Relaxed point defects in In4Se5S (Imm2)

Each is one defect in a periodic cell, named by the atoms that it adds and removes. Nearby atoms may have rearranged, and its site needn't be the most stable one. Unless it was free, the lattice is the bulk crystal's, which may come from another functional.

One interstitial Cu atom (CuIn32S8Se40), relaxed in r2SCAN with the lattice free:
81
Lattice="7.9658 0.0017 -11.154 -0.0015 0.0054 -22.3091 -19.916 11.9853 27.8822" pbc="T T T"
Se 6.163 0.007 -29.221
In 5.795 0.005 -26.483
Se 3.982 1.991 -26.447
In 3.979 2.118 -23.801
Se 3.97 2.181 -21.046
Se -0.007 2.107 -20.896
Se -1.994 4.002 -18.171
In -0.014 2.228 -18.087
Se -3.966 6.003 -15.365
Se -0.009 1.834 -15.325
Se 3.984 1.932 -15.303
In -0.002 3.99 -13.789
In 3.986 2.108 -12.654
In -4.004 6.113 -12.689
Se -5.937 7.981 -12.571
S -5.825 4.039 -12.419
S -2.145 4.048 -12.418
Se 3.995 2.176 -9.901
Se -3.985 5.921 -9.869
Se -7.968 5.975 -9.826
Se 0.005 2.131 -9.745
In -6.059 4.11 -9.688
In -1.947 4.095 -9.707
In -7.971 5.813 -7.148
Se -5.99 3.99 -7.013
Se -1.967 4.011 -7.033
Se 1.804 0.009 -6.918
In 0.012 2.229 -6.936
S -9.804 7.919 -6.863
S -6.134 7.919 -6.864
Se -7.967 6.038 -4.299
Se 0.01 1.836 -4.179
Se -4.002 6.005 -4.218
In -10.014 7.853 -4.15
In -5.921 7.858 -4.155
Se -11.941 9.84 -4.149
In 0.002 3.985 -2.633
In -3.963 6.112 -1.543
Se -9.962 7.976 -1.425
Se -5.972 7.978 -1.429
S -5.818 4.039 -1.274
S -2.146 4.03 -1.275
In -11.96 9.792 -1.341
Cu -7.966 8.002 -0.04
Se -3.981 5.923 1.275
Se -7.964 5.989 1.339
In -6.015 4.095 1.443
Se -15.932 10.001 1.414
Se -11.952 10.142 1.412
In -1.911 4.109 1.462
In -11.947 7.976 2.939
Se -5.983 4.017 4.118
In -7.961 5.838 4.057
In -15.936 9.838 4.058
Se -17.759 11.969 4.145
Se -14.112 11.973 4.151
S -9.805 7.915 4.313
S -6.123 7.915 4.314
In -11.947 11.977 5.54
Se -15.935 9.774 6.831
Se -7.966 6.048 6.877
Se -11.959 9.848 7
In -5.895 7.849 7.061
In -10.036 7.855 7.053
In -15.935 11.97 8.333
Se -9.997 7.979 9.73
In -11.938 9.792 9.806
Se -18.12 11.977 9.807
Se -13.746 11.983 9.801
In -17.791 11.981 12.541
In -14.074 11.98 12.537
Se -15.932 9.97 12.567
Se -11.947 10.14 12.559
In -11.951 7.974 14.09
In -15.929 9.813 15.258
Se -14.117 11.948 15.289
Se -17.744 11.952 15.294
In -11.953 11.958 16.696
Se -15.929 9.767 18.013
In -15.929 11.973 19.49
In -17.743 11.983 23.703
